Relaxed surfaces of Ga6Zn2AlNi9 (P1)

Miller indices refer to the conventional cell with roughly a = 6.4 Å, b = 6.4 Å, c = 6.4 Å, alpha = 66.3°, beta = 66.3°, gamma = 66.3°. A slab's termination, or an adsorbate's site, needn't be the most stable one. Unless it was free, the lattice is the bulk crystal's, which may come from another functional.

A (11-2) slab (5 Al, 30 Ga, 45 Ni and 10 Zn atoms), relaxed in r2SCAN with the first 18 atoms held:
90
Lattice="7.0237 0 0 0.04 14.9199 0 0 0 22.189" pbc="T T F"
Ni 2.358 0.861 11.111
Ga 4.696 1.62 11.052
Ni 7.027 2.481 11.078
Ga 2.326 3.341 11.137
Ni 4.673 4.095 11.052
Zn 0.015 4.982 11.067
Ni 2.373 5.831 11.065
Ga 4.72 6.58 11.112
Ni 7.036 7.487 11.086
Ga 2.383 8.314 11.064
Ni 4.733 9.065 11.09
Ga 7.026 9.949 11.089
Ni 2.333 10.806 11.08
Al 4.684 11.571 11.09
Ni 0.039 12.399 11.088
Ga 2.37 13.287 11.054
Ni 4.693 14.062 11.115
Zn 0.05 14.913 11.1
Ga 6.986 0.001 6.831
Ga 2.334 3.312 6.837
Ga 4.731 6.622 6.835
Zn 0.023 4.959 6.947
Ga 2.331 8.295 6.939
Zn 0.028 9.961 6.907
Ga 4.754 11.555 6.889
Ga 2.38 13.267 6.906
Al 4.665 1.653 7.006
Ni 2.306 0.827 7.112
Ni 4.62 4.165 7.143
Ni 2.396 5.81 7.12
Ni 7.041 7.459 7.142
Ni 4.661 9.089 7.128
Ni 2.434 10.776 7.125
Ni 4.73 14.048 7.122
Ni 0.052 2.418 7.163
Ni 7.024 12.492 7.16
Zn 3.513 0.007 9.049
Ga 5.871 3.337 9.015
Al 1.172 6.603 9.043
Ga 5.865 8.303 9.031
Ga 1.222 11.583 9.012
Ni 5.873 0.845 9.064
Ga 1.198 1.598 9.089
Ni 3.496 2.519 9.101
Ni 1.203 4.096 9.075
Ga 3.494 4.983 9.062
Ni 5.836 5.818 9.069
Ni 3.537 7.43 9.099
Ni 1.174 9.107 9.093
Zn 3.551 9.942 9.099
Ni 5.9 10.802 9.09
Ni 3.56 12.425 9.075
Ga 5.866 13.292 9.106
Ni 1.189 14.06 9.058
Ga 3.486 0.001 13.116
Ni 5.825 0.852 13.093
Al 1.158 1.631 13.147
Ni 3.537 2.448 13.073
Ga 5.855 3.341 13.083
Ni 1.152 4.121 13.116
Zn 3.524 4.959 13.121
Ni 5.874 5.811 13.112
Ga 1.193 6.581 13.075
Ni 3.504 7.455 13.085
Ni 1.178 9.069 13.073
Zn 3.535 9.959 13.066
Ni 5.897 10.783 13.088
Ga 1.23 11.557 13.141
Ni 3.537 12.456 13.074
Ga 5.892 13.276 13.105
Ni 1.223 14.055 13.097
Ga 5.843 8.299 13.169
Ni 6.997 2.54 15.031
Ni 2.305 5.798 15.048
Ni 0.052 7.394 15.008
Ni 4.634 9.125 15.042
Ni 7.053 12.418 15.003
Ni 4.665 14.069 15.025
Ni 2.397 0.821 15.056
Ni 4.698 4.089 15.051
Ni 2.418 10.777 15.053
Zn 0.002 0.013 15.221
Ga 2.347 3.301 15.218
Al 4.671 6.611 15.177
Ga 4.727 1.615 15.331
Ga 6.991 4.977 15.348
Ga 2.343 8.296 15.284
Zn 0.03 9.913 15.262
Ga 4.734 11.587 15.27
Ga 2.334 13.262 15.332

A (11-2) slab with H added as an adsorbate (5 Al, 30 Ga, 1 H, 45 Ni and 10 Zn atoms), relaxed in r2SCAN with the first 54 atoms held:
91
Lattice="7.0237 0 0 0.04 14.9199 0 0 0 22.189" pbc="T T F"
Ga 6.986 0.001 5.581
Ga 2.334 3.312 5.587
Ga 4.731 6.622 5.585
Ga 4.754 11.555 5.639
Zn 0.023 4.959 5.697
Ga 2.331 8.295 5.689
Zn 0.028 9.961 5.657
Ga 2.38 13.267 5.656
Al 4.665 1.653 5.756
Ni 2.306 0.827 5.862
Ni 0.052 2.418 5.913
Ni 4.62 4.165 5.893
Ni 2.396 5.81 5.87
Ni 7.041 7.459 5.892
Ni 4.661 9.089 5.878
Ni 2.434 10.776 5.875
Ni 7.024 12.492 5.91
Ni 4.73 14.048 5.872
Zn 3.513 0.007 7.799
Ni 5.873 0.845 7.814
Ga 1.198 1.598 7.839
Ga 5.871 3.337 7.765
Ni 1.203 4.096 7.825
Ga 3.494 4.983 7.812
Ni 5.836 5.818 7.819
Al 1.172 6.603 7.793
Ni 3.537 7.43 7.849
Ga 5.865 8.303 7.781
Ni 1.174 9.107 7.843
Zn 3.551 9.942 7.849
Ni 5.9 10.802 7.84
Ga 1.222 11.583 7.762
Ni 3.56 12.425 7.825
Ni 1.189 14.06 7.808
Ni 3.496 2.519 7.851
Ga 5.866 13.292 7.856
Ga 4.696 1.62 9.802
Ni 7.027 2.481 9.828
Ni 4.673 4.095 9.802
Zn 0.015 4.982 9.817
Ni 2.373 5.831 9.815
Ni 7.036 7.487 9.836
Ga 2.383 8.314 9.814
Ni 4.733 9.065 9.84
Ga 7.026 9.949 9.839
Ni 2.333 10.806 9.83
Al 4.684 11.571 9.84
Ni 0.039 12.399 9.838
Ga 2.37 13.287 9.804
Zn 0.05 14.913 9.85
Ni 2.358 0.861 9.861
Ga 2.326 3.341 9.887
Ga 4.72 6.58 9.862
Ni 4.693 14.062 9.865
Ni 5.824 0.85 11.844
Ni 3.541 2.446 11.83
Ga 5.858 3.339 11.83
Ni 3.502 7.444 11.846
Ni 1.165 9.067 11.835
Zn 3.553 9.939 11.839
Ni 5.909 10.773 11.848
Ni 3.539 12.447 11.826
Al 1.158 1.631 11.896
Ni 1.148 4.127 11.87
Zn 3.509 4.949 11.875
Ni 5.86 5.818 11.874
Ga 1.168 6.594 11.85
Ga 5.836 8.297 11.872
Ga 1.243 11.554 11.897
Ga 5.889 13.272 11.851
Ni 1.219 14.049 11.851
Ga 3.524 14.915 11.866
Ni 2.396 0.816 13.808
Ni 6.997 2.53 13.782
Ni 4.699 4.059 13.804
Ni 2.268 5.796 13.808
Ni 6.977 7.449 13.812
Ni 4.708 9.062 13.848
Ni 2.454 10.767 13.812
Ni 7.055 12.438 13.75
Ni 4.662 14.064 13.777
Al 4.615 6.545 13.912
Zn 0.002 0.016 13.97
Ga 2.339 3.295 13.962
Ga 2.335 8.292 14.016
Zn 0.078 9.968 14.005
Ga 4.753 11.574 14.015
Ga 4.726 1.6 14.086
Ga 6.975 4.973 14.087
Ga 2.34 13.258 14.081
H 5.696 8.051 14.738

A (11-2) slab with H added as an adsorbate (5 Al, 30 Ga, 1 H, 45 Ni and 10 Zn atoms), relaxed in r2SCAN with the first 54 atoms held:
91
Lattice="7.0237 0 0 0.04 14.9199 0 0 0 22.189" pbc="T T F"
Ga 4.727 1.615 5.608
Ga 6.991 4.977 5.591
Ga 2.334 13.262 5.607
Zn 0.002 0.013 5.718
Ga 2.347 3.301 5.721
Ga 2.343 8.296 5.655
Zn 0.03 9.913 5.677
Ga 4.734 11.587 5.669
Al 4.671 6.611 5.762
Ni 2.397 0.821 5.883
Ni 6.997 2.54 5.908
Ni 4.698 4.089 5.888
Ni 2.305 5.798 5.891
Ni 0.052 7.394 5.931
Ni 4.634 9.125 5.897
Ni 2.418 10.777 5.886
Ni 7.053 12.418 5.936
Ni 4.665 14.069 5.914
Ga 3.486 0.001 7.823
Ni 5.825 0.852 7.846
Al 1.158 1.631 7.792
Ni 1.152 4.121 7.823
Zn 3.524 4.959 7.818
Ni 5.874 5.811 7.827
Ga 5.843 8.299 7.77
Ga 1.23 11.557 7.798
Ga 5.892 13.276 7.834
Ni 1.223 14.055 7.842
Ni 3.537 2.448 7.866
Ga 5.855 3.341 7.856
Ga 1.193 6.581 7.864
Ni 3.504 7.455 7.854
Ni 1.178 9.069 7.866
Zn 3.535 9.959 7.873
Ni 5.897 10.783 7.851
Ni 3.537 12.456 7.865
Ni 2.358 0.861 9.828
Ga 2.326 3.341 9.802
Ga 4.72 6.58 9.827
Ni 4.733 9.065 9.849
Ga 7.026 9.949 9.85
Al 4.684 11.571 9.849
Ni 4.693 14.062 9.824
Zn 0.05 14.913 9.839
Ga 4.696 1.62 9.887
Ni 7.027 2.481 9.861
Ni 4.673 4.095 9.887
Zn 0.015 4.982 9.872
Ni 2.373 5.831 9.874
Ni 7.036 7.487 9.853
Ga 2.383 8.314 9.875
Ni 2.333 10.806 9.859
Ni 0.039 12.399 9.851
Ga 2.37 13.287 9.885
Ni 3.536 7.417 11.842
Zn 3.547 9.935 11.841
Ni 5.897 10.797 11.848
Ga 5.868 13.29 11.83
Ni 5.857 0.852 11.887
Ga 1.174 1.612 11.875
Ni 3.499 2.509 11.853
Ga 5.871 3.334 11.872
Ni 1.198 4.093 11.876
Ga 3.514 4.962 11.897
Ni 5.844 5.806 11.882
Al 1.181 6.602 11.904
Ga 5.858 8.298 11.903
Ni 1.166 9.102 11.852
Ga 1.221 11.582 11.924
Ni 3.565 12.421 11.872
Ni 1.184 14.065 11.885
Zn 3.537 14.917 11.895
Ni 2.268 0.824 13.839
Ni 6.976 2.471 13.827
Ni 4.7 4.094 13.845
Ni 2.435 5.794 13.828
Ni 7.032 7.484 13.797
Ni 4.658 9.081 13.815
Ni 2.43 10.771 13.817
Ni 7.025 12.481 13.779
Ni 4.727 14.018 13.821
Al 4.609 1.584 13.921
Zn 0.067 5.011 13.984
Ga 2.335 8.289 13.993
Zn 7.048 9.966 14.036
Ga 2.368 13.26 14.031
Ga 2.321 3.305 14.087
Ga 4.746 6.607 14.104
Ga 4.752 11.539 14.052
Ga 7.007 14.915 14.098
H 5.695 3.081 14.746

A (11-2) slab with H added as an adsorbate (5 Al, 30 Ga, 1 H, 45 Ni and 10 Zn atoms), relaxed in r2SCAN with the first 54 atoms held:
91
Lattice="7.0237 0 0 0.04 14.9199 0 0 0 22.189" pbc="T T F"
Ga 6.986 0.001 5.581
Ga 2.334 3.312 5.587
Ga 4.731 6.622 5.585
Ga 4.754 11.555 5.639
Zn 0.023 4.959 5.697
Ga 2.331 8.295 5.689
Zn 0.028 9.961 5.657
Ga 2.38 13.267 5.656
Al 4.665 1.653 5.756
Ni 2.306 0.827 5.862
Ni 0.052 2.418 5.913
Ni 4.62 4.165 5.893
Ni 2.396 5.81 5.87
Ni 7.041 7.459 5.892
Ni 4.661 9.089 5.878
Ni 2.434 10.776 5.875
Ni 7.024 12.492 5.91
Ni 4.73 14.048 5.872
Zn 3.513 0.007 7.799
Ni 5.873 0.845 7.814
Ga 1.198 1.598 7.839
Ga 5.871 3.337 7.765
Ni 1.203 4.096 7.825
Ga 3.494 4.983 7.812
Ni 5.836 5.818 7.819
Al 1.172 6.603 7.793
Ni 3.537 7.43 7.849
Ga 5.865 8.303 7.781
Ni 1.174 9.107 7.843
Zn 3.551 9.942 7.849
Ni 5.9 10.802 7.84
Ga 1.222 11.583 7.762
Ni 3.56 12.425 7.825
Ni 1.189 14.06 7.808
Ni 3.496 2.519 7.851
Ga 5.866 13.292 7.856
Ga 4.696 1.62 9.802
Ni 7.027 2.481 9.828
Ni 4.673 4.095 9.802
Zn 0.015 4.982 9.817
Ni 2.373 5.831 9.815
Ni 7.036 7.487 9.836
Ga 2.383 8.314 9.814
Ni 4.733 9.065 9.84
Ga 7.026 9.949 9.839
Ni 2.333 10.806 9.83
Al 4.684 11.571 9.84
Ni 0.039 12.399 9.838
Ga 2.37 13.287 9.804
Zn 0.05 14.913 9.85
Ni 2.358 0.861 9.861
Ga 2.326 3.341 9.887
Ga 4.72 6.58 9.862
Ni 4.693 14.062 9.865
Ni 5.841 0.853 11.846
Ni 3.537 2.435 11.827
Ga 5.846 3.344 11.829
Ga 1.19 6.581 11.825
Ni 3.503 7.454 11.841
Ni 1.177 9.075 11.827
Zn 3.526 9.954 11.819
Ni 5.895 10.799 11.85
Ni 3.552 12.456 11.841
Ga 5.902 13.282 11.814
Ni 1.229 14.061 11.848
Al 1.169 1.631 11.912
Ni 1.142 4.117 11.874
Zn 3.517 4.954 11.868
Ni 5.871 5.812 11.859
Ga 5.844 8.3 11.914
Ga 1.216 11.576 11.917
Ga 3.555 14.905 11.887
Ni 2.443 0.801 13.814
Ni 6.977 2.563 13.777
Ni 4.68 4.093 13.806
Ni 2.296 5.785 13.801
Ni 0.041 7.385 13.758
Ni 4.62 9.07 13.795
Ni 2.375 10.756 13.814
Ni 6.954 12.459 13.803
Ni 4.744 13.988 13.831
Al 4.661 6.588 13.928
Zn 0.058 0.072 13.969
Ga 2.342 3.29 13.959
Ga 2.322 8.279 14.039
Zn 7.023 9.905 14.006
Ga 4.673 11.496 13.985
Ga 4.736 1.611 14.071
Ga 6.98 4.979 14.103
Ga 2.336 13.248 14.06
H 6.085 13.544 14.736

A (11-2) slab with H added as an adsorbate (5 Al, 30 Ga, 1 H, 45 Ni and 10 Zn atoms), relaxed in r2SCAN with the first 54 atoms held:
91
Lattice="7.0237 0 0 0.04 14.9199 0 0 0 22.189" pbc="T T F"
Ga 4.727 1.615 5.608
Ga 6.991 4.977 5.591
Ga 2.334 13.262 5.607
Zn 0.002 0.013 5.718
Ga 2.347 3.301 5.721
Ga 2.343 8.296 5.655
Zn 0.03 9.913 5.677
Ga 4.734 11.587 5.669
Al 4.671 6.611 5.762
Ni 2.397 0.821 5.883
Ni 6.997 2.54 5.908
Ni 4.698 4.089 5.888
Ni 2.305 5.798 5.891
Ni 0.052 7.394 5.931
Ni 4.634 9.125 5.897
Ni 2.418 10.777 5.886
Ni 7.053 12.418 5.936
Ni 4.665 14.069 5.914
Ga 3.486 0.001 7.823
Ni 5.825 0.852 7.846
Al 1.158 1.631 7.792
Ni 1.152 4.121 7.823
Zn 3.524 4.959 7.818
Ni 5.874 5.811 7.827
Ga 5.843 8.299 7.77
Ga 1.23 11.557 7.798
Ga 5.892 13.276 7.834
Ni 1.223 14.055 7.842
Ni 3.537 2.448 7.866
Ga 5.855 3.341 7.856
Ga 1.193 6.581 7.864
Ni 3.504 7.455 7.854
Ni 1.178 9.069 7.866
Zn 3.535 9.959 7.873
Ni 5.897 10.783 7.851
Ni 3.537 12.456 7.865
Ni 2.358 0.861 9.828
Ga 2.326 3.341 9.802
Ga 4.72 6.58 9.827
Ni 4.733 9.065 9.849
Ga 7.026 9.949 9.85
Al 4.684 11.571 9.849
Ni 4.693 14.062 9.824
Zn 0.05 14.913 9.839
Ga 4.696 1.62 9.887
Ni 7.027 2.481 9.861
Ni 4.673 4.095 9.887
Zn 0.015 4.982 9.872
Ni 2.373 5.831 9.874
Ni 7.036 7.487 9.853
Ga 2.383 8.314 9.875
Ni 2.333 10.806 9.859
Ni 0.039 12.399 9.851
Ga 2.37 13.287 9.885
Ga 1.202 1.598 11.85
Ni 3.499 2.524 11.839
Zn 3.551 9.949 11.837
Ga 5.867 13.306 11.825
Zn 3.513 0.006 11.892
Ni 5.874 0.847 11.882
Ga 5.876 3.342 11.923
Ni 1.212 4.094 11.866
Ga 3.503 4.994 11.875
Ni 5.843 5.828 11.874
Al 1.179 6.601 11.893
Ni 3.554 7.461 11.878
Ga 5.866 8.317 11.927
Ni 1.176 9.107 11.851
Ni 5.899 10.814 11.851
Ga 1.219 11.59 11.911
Ni 3.564 12.415 11.881
Ni 1.191 14.061 11.887
Ni 2.309 0.825 13.833
Ni 0.054 2.412 13.775
Ni 4.622 4.159 13.798
Ni 2.399 5.788 13.823
Ni 7.039 7.43 13.796
Ni 2.394 10.785 13.801
Ni 7.025 12.49 13.764
Ni 4.722 14.048 13.831
Al 4.664 1.649 13.931
Ni 4.6 9.106 13.873
Zn 0.025 4.945 13.992
Ga 2.298 8.264 13.985
Zn 0.028 9.949 14.01
Ga 4.768 11.575 14.026
Ga 2.368 13.272 14.04
Ga 2.336 3.305 14.107
Ga 4.725 6.612 14.107
Ga 7.027 14.916 14.11
H 4.692 9.948 15.137

A (11-2) slab with CH3 added as an adsorbate (5 Al, 1 C, 30 Ga, 3 H, 45 Ni and 10 Zn atoms), relaxed in r2SCAN with the first 54 atoms held:
94
Lattice="7.0237 0 0 0.04 14.9199 0 0 0 22.189" pbc="T T F"
Ga 6.986 0.001 5.581
Ga 2.334 3.312 5.587
Ga 4.731 6.622 5.585
Ga 4.754 11.555 5.639
Zn 0.023 4.959 5.697
Ga 2.331 8.295 5.689
Zn 0.028 9.961 5.657
Ga 2.38 13.267 5.656
Al 4.665 1.653 5.756
Ni 2.306 0.827 5.862
Ni 0.052 2.418 5.913
Ni 4.62 4.165 5.893
Ni 2.396 5.81 5.87
Ni 7.041 7.459 5.892
Ni 4.661 9.089 5.878
Ni 2.434 10.776 5.875
Ni 7.024 12.492 5.91
Ni 4.73 14.048 5.872
Zn 3.513 0.007 7.799
Ni 5.873 0.845 7.814
Ga 1.198 1.598 7.839
Ga 5.871 3.337 7.765
Ni 1.203 4.096 7.825
Ga 3.494 4.983 7.812
Ni 5.836 5.818 7.819
Al 1.172 6.603 7.793
Ni 3.537 7.43 7.849
Ga 5.865 8.303 7.781
Ni 1.174 9.107 7.843
Zn 3.551 9.942 7.849
Ni 5.9 10.802 7.84
Ga 1.222 11.583 7.762
Ni 3.56 12.425 7.825
Ni 1.189 14.06 7.808
Ni 3.496 2.519 7.851
Ga 5.866 13.292 7.856
Ga 4.696 1.62 9.802
Ni 7.027 2.481 9.828
Ni 4.673 4.095 9.802
Zn 0.015 4.982 9.817
Ni 2.373 5.831 9.815
Ni 7.036 7.487 9.836
Ga 2.383 8.314 9.814
Ni 4.733 9.065 9.84
Ga 7.026 9.949 9.839
Ni 2.333 10.806 9.83
Al 4.684 11.571 9.84
Ni 0.039 12.399 9.838
Ga 2.37 13.287 9.804
Zn 0.05 14.913 9.85
Ni 2.358 0.861 9.861
Ga 2.326 3.341 9.887
Ga 4.72 6.58 9.862
Ni 4.693 14.062 9.865
Ni 5.823 0.843 11.845
Ni 3.546 2.44 11.829
Ga 5.863 3.33 11.823
Ni 1.146 9.056 11.823
Ni 5.89 10.765 11.849
Ni 3.535 12.445 11.824
Ga 5.885 13.269 11.848
Ni 1.218 14.049 11.848
Al 1.159 1.628 11.89
Ni 1.15 4.122 11.858
Zn 3.511 4.938 11.863
Ni 5.849 5.816 11.894
Ga 1.151 6.594 11.858
Ni 3.501 7.427 11.859
Ga 5.82 8.29 11.903
Zn 3.548 9.925 11.856
Ga 1.236 11.556 11.885
Ga 3.522 14.912 11.863
Ni 0.035 12.454 13.747
Ni 2.397 0.821 13.807
Ni 7.005 2.511 13.778
Ni 4.706 4.063 13.791
Ni 2.292 5.781 13.786
Ni 6.999 7.449 13.843
Ni 2.445 10.8 13.81
Ni 4.663 14.073 13.776
Al 4.619 6.55 13.933
Ni 4.707 9.103 13.896
Zn 0.097 10.003 13.943
Zn 0.004 0.017 13.972
Ga 2.347 3.294 13.962
Ga 7.001 4.942 14.034
Ga 2.322 8.303 13.956
Ga 4.752 11.597 14.002
Ga 4.728 1.606 14.084
Ga 2.34 13.273 14.084
C 5.466 7.759 15.493
H 6.513 7.705 15.837
H 5.075 8.733 15.844
H 4.935 7.012 16.103

A (11-2) slab with CH3 added as an adsorbate (5 Al, 1 C, 30 Ga, 3 H, 45 Ni and 10 Zn atoms), relaxed in r2SCAN with the first 54 atoms held:
94
Lattice="7.0237 0 0 0.04 14.9199 0 0 0 22.189" pbc="T T F"
Ga 4.727 1.615 5.608
Ga 6.991 4.977 5.591
Ga 2.334 13.262 5.607
Zn 0.002 0.013 5.718
Ga 2.347 3.301 5.721
Ga 2.343 8.296 5.655
Zn 0.03 9.913 5.677
Ga 4.734 11.587 5.669
Al 4.671 6.611 5.762
Ni 2.397 0.821 5.883
Ni 6.997 2.54 5.908
Ni 4.698 4.089 5.888
Ni 2.305 5.798 5.891
Ni 0.052 7.394 5.931
Ni 4.634 9.125 5.897
Ni 2.418 10.777 5.886
Ni 7.053 12.418 5.936
Ni 4.665 14.069 5.914
Ga 3.486 0.001 7.823
Ni 5.825 0.852 7.846
Al 1.158 1.631 7.792
Ni 1.152 4.121 7.823
Zn 3.524 4.959 7.818
Ni 5.874 5.811 7.827
Ga 5.843 8.299 7.77
Ga 1.23 11.557 7.798
Ga 5.892 13.276 7.834
Ni 1.223 14.055 7.842
Ni 3.537 2.448 7.866
Ga 5.855 3.341 7.856
Ga 1.193 6.581 7.864
Ni 3.504 7.455 7.854
Ni 1.178 9.069 7.866
Zn 3.535 9.959 7.873
Ni 5.897 10.783 7.851
Ni 3.537 12.456 7.865
Ni 2.358 0.861 9.828
Ga 2.326 3.341 9.802
Ga 4.72 6.58 9.827
Ni 4.733 9.065 9.849
Ga 7.026 9.949 9.85
Al 4.684 11.571 9.849
Ni 4.693 14.062 9.824
Zn 0.05 14.913 9.839
Ga 4.696 1.62 9.887
Ni 7.027 2.481 9.861
Ni 4.673 4.095 9.887
Zn 0.015 4.982 9.872
Ni 2.373 5.831 9.874
Ni 7.036 7.487 9.853
Ga 2.383 8.314 9.875
Ni 2.333 10.806 9.859
Ni 0.039 12.399 9.851
Ga 2.37 13.287 9.885
Ni 3.525 7.403 11.838
Ni 1.154 9.091 11.848
Zn 3.537 9.921 11.838
Ni 5.888 10.779 11.848
Ga 5.867 13.271 11.823
Ni 5.836 0.837 11.908
Ga 1.149 1.599 11.883
Ni 3.49 2.483 11.867
Ga 5.849 3.314 11.904
Ni 1.174 4.072 11.865
Ga 3.501 4.94 11.912
Ni 5.82 5.785 11.883
Al 1.168 6.595 11.891
Ga 5.847 8.283 11.9
Ga 1.217 11.568 11.919
Ni 3.562 12.403 11.869
Ni 1.182 14.046 11.873
Zn 3.531 14.896 11.88
Ni 2.285 0.789 13.817
Ni 2.408 5.806 13.823
Ni 7.026 7.479 13.792
Ni 4.647 9.077 13.812
Ni 2.42 10.759 13.816
Ni 7.022 12.444 13.775
Ni 4.724 14.007 13.805
Al 4.604 1.576 13.947
Ni 6.985 2.45 13.861
Ni 4.672 4.119 13.887
Zn 0.067 5.026 13.922
Ga 2.293 3.292 14.025
Ga 2.324 8.285 13.994
Zn 7.04 9.95 14.038
Ga 4.743 11.53 14.05
Ga 2.37 13.241 14.034
Ga 7.024 14.867 14.041
Ga 4.73 6.617 14.089
C 5.466 2.778 15.504
H 6.516 2.726 15.842
H 5.081 3.756 15.847
H 4.936 2.039 16.124

A (11-2) slab with CH3 added as an adsorbate (5 Al, 1 C, 30 Ga, 3 H, 45 Ni and 10 Zn atoms), relaxed in r2SCAN with the first 54 atoms held:
94
Lattice="7.0237 0 0 0.04 14.9199 0 0 0 22.189" pbc="T T F"
Ga 4.727 1.615 5.608
Ga 6.991 4.977 5.591
Ga 2.334 13.262 5.607
Zn 0.002 0.013 5.718
Ga 2.347 3.301 5.721
Ga 2.343 8.296 5.655
Zn 0.03 9.913 5.677
Ga 4.734 11.587 5.669
Al 4.671 6.611 5.762
Ni 2.397 0.821 5.883
Ni 6.997 2.54 5.908
Ni 4.698 4.089 5.888
Ni 2.305 5.798 5.891
Ni 0.052 7.394 5.931
Ni 4.634 9.125 5.897
Ni 2.418 10.777 5.886
Ni 7.053 12.418 5.936
Ni 4.665 14.069 5.914
Ga 3.486 0.001 7.823
Ni 5.825 0.852 7.846
Al 1.158 1.631 7.792
Ni 1.152 4.121 7.823
Zn 3.524 4.959 7.818
Ni 5.874 5.811 7.827
Ga 5.843 8.299 7.77
Ga 1.23 11.557 7.798
Ga 5.892 13.276 7.834
Ni 1.223 14.055 7.842
Ni 3.537 2.448 7.866
Ga 5.855 3.341 7.856
Ga 1.193 6.581 7.864
Ni 3.504 7.455 7.854
Ni 1.178 9.069 7.866
Zn 3.535 9.959 7.873
Ni 5.897 10.783 7.851
Ni 3.537 12.456 7.865
Ni 2.358 0.861 9.828
Ga 2.326 3.341 9.802
Ga 4.72 6.58 9.827
Ni 4.733 9.065 9.849
Ga 7.026 9.949 9.85
Al 4.684 11.571 9.849
Ni 4.693 14.062 9.824
Zn 0.05 14.913 9.839
Ga 4.696 1.62 9.887
Ni 7.027 2.481 9.861
Ni 4.673 4.095 9.887
Zn 0.015 4.982 9.872
Ni 2.373 5.831 9.874
Ni 7.036 7.487 9.853
Ga 2.383 8.314 9.875
Ni 2.333 10.806 9.859
Ni 0.039 12.399 9.851
Ga 2.37 13.287 9.885
Ga 1.186 1.589 11.839
Ni 3.485 2.517 11.844
Ni 3.534 7.437 11.835
Ni 1.136 9.091 11.841
Zn 3.52 0.013 11.895
Ni 5.873 0.822 11.877
Ga 5.868 3.327 11.916
Ni 1.204 4.085 11.859
Ga 3.498 4.984 11.875
Ni 5.844 5.809 11.876
Al 1.179 6.587 11.886
Ga 5.846 8.282 11.907
Zn 3.488 9.962 11.896
Ni 5.887 10.763 11.851
Ga 1.207 11.564 11.911
Ni 3.542 12.42 11.881
Ga 5.892 13.245 11.873
Ni 1.179 14.034 11.896
Ni 2.308 0.919 13.828
Ni 0.054 2.442 13.773
Ni 4.636 4.173 13.797
Ni 2.416 5.81 13.822
Ni 0.035 7.433 13.78
Ni 4.645 9.085 13.805
Ni 4.803 14.059 13.821
Al 4.684 1.666 13.922
Ga 2.333 8.301 13.941
Ni 0.145 12.457 13.907
Ga 2.474 13.418 13.948
Zn 0.035 4.959 13.991
Zn 7.007 9.903 14.008
Ni 2.317 10.931 13.958
Ga 4.744 11.56 13.976
Ga 7.023 0.025 14.099
Ga 2.34 3.353 14.115
Ga 4.741 6.626 14.106
C 0.946 11.2 15.6
H 1.97 11.148 16.005
H 0.515 12.143 15.97
H 0.389 10.401 16.107

A (132) slab (5 Al, 30 Ga, 45 Ni and 10 Zn atoms), relaxed in r2SCAN with the first 18 atoms held:
90
Lattice="9.5071 0 0 4.2997 11.0169 0 0 0 22.1939" pbc="T T F"
Ni 1.282 0.631 11.099
Ga 6.021 0.611 11.093
Ni 3.88 1.822 11.14
Ga 8.621 1.868 11.137
Ni 6.474 3.043 11.067
Ga 1.765 3.068 11.075
Zn 4.291 4.311 11.114
Ni 9.079 4.304 11.081
Ga 6.884 5.459 11.113
Ni 11.601 5.505 11.109
Ni 4.778 6.763 11.078
Ga 9.496 6.787 11.081
Ni 7.301 7.958 11.124
Zn 12.091 7.96 11.106
Ga 5.125 9.212 11.122
Ni 9.899 9.209 11.139
Al 7.745 10.41 11.061
Ni 12.498 10.452 11.054
Ga 6.08 0.618 6.846
Ga 1.715 3.016 6.908
Ga 4.316 4.319 6.855
Ga 9.468 6.767 6.897
Ga 5.133 9.172 6.852
Zn 8.622 1.867 6.961
Zn 6.919 5.497 6.956
Al 12.064 7.95 6.969
Ga 7.757 10.427 6.962
Ni 1.321 0.592 7.134
Ni 3.912 1.857 7.129
Ni 9.148 4.328 7.137
Ni 7.334 8.014 7.133
Ni 9.917 9.207 7.137
Ni 6.369 3.021 7.155
Ni 2.147 5.5 7.156
Ni 4.698 6.737 7.168
Ni 12.476 10.379 7.165
Ga 9.515 0.031 9.035
Al 7.763 3.674 9
Ga 6.066 7.36 9.036
Ni 4.792 0.027 9.075
Zn 2.605 1.224 9.087
Ni 7.328 1.224 9.112
Ga 5.136 2.476 9.104
Ni 9.915 2.459 9.123
Ni 3.003 3.704 9.053
Ni 5.609 4.917 9.087
Ga 10.344 4.893 9.074
Ga 3.428 6.137 9.109
Ni 8.191 6.113 9.12
Ni 10.771 7.318 9.066
Ni 3.887 8.583 9.082
Zn 8.612 8.596 9.102
Ga 11.196 9.745 9.086
Ni 6.418 9.788 9.111
Ni 4.758 0.027 13.097
Zn 9.479 0.025 13.123
Ni 7.281 1.226 13.109
Ga 5.175 2.506 13.111
Ni 9.966 2.481 13.08
Ni 2.981 3.674 13.125
Zn 7.767 3.68 13.121
Ni 5.597 4.932 13.132
Al 3.432 6.128 13.105
Ni 8.189 6.163 13.069
Ga 5.994 7.341 13.12
Ni 10.768 7.357 13.113
Ni 3.873 8.561 13.142
Ni 6.455 9.79 13.089
Ga 11.264 9.802 13.084
Ga 2.57 1.198 13.151
Ga 10.339 4.92 13.158
Ga 8.606 8.607 13.19
Ni 3.889 1.899 15.04
Ni 7.222 7.937 15.035
Ni 10.019 9.254 15.019
Ni 1.263 0.636 15.062
Ni 6.432 3.079 15.06
Ni 9.062 4.281 15.059
Ni 2.176 5.508 15.059
Ni 4.719 6.745 15.066
Ni 12.476 10.399 15.065
Al 8.615 1.848 15.16
Ga 6.026 0.647 15.348
Ga 1.686 3.057 15.346
Ga 4.3 4.323 15.302
Ga 6.936 5.512 15.294
Zn 9.472 6.771 15.263
Ga 12.064 7.929 15.309
Ga 5.154 9.233 15.306
Zn 7.766 10.417 15.264
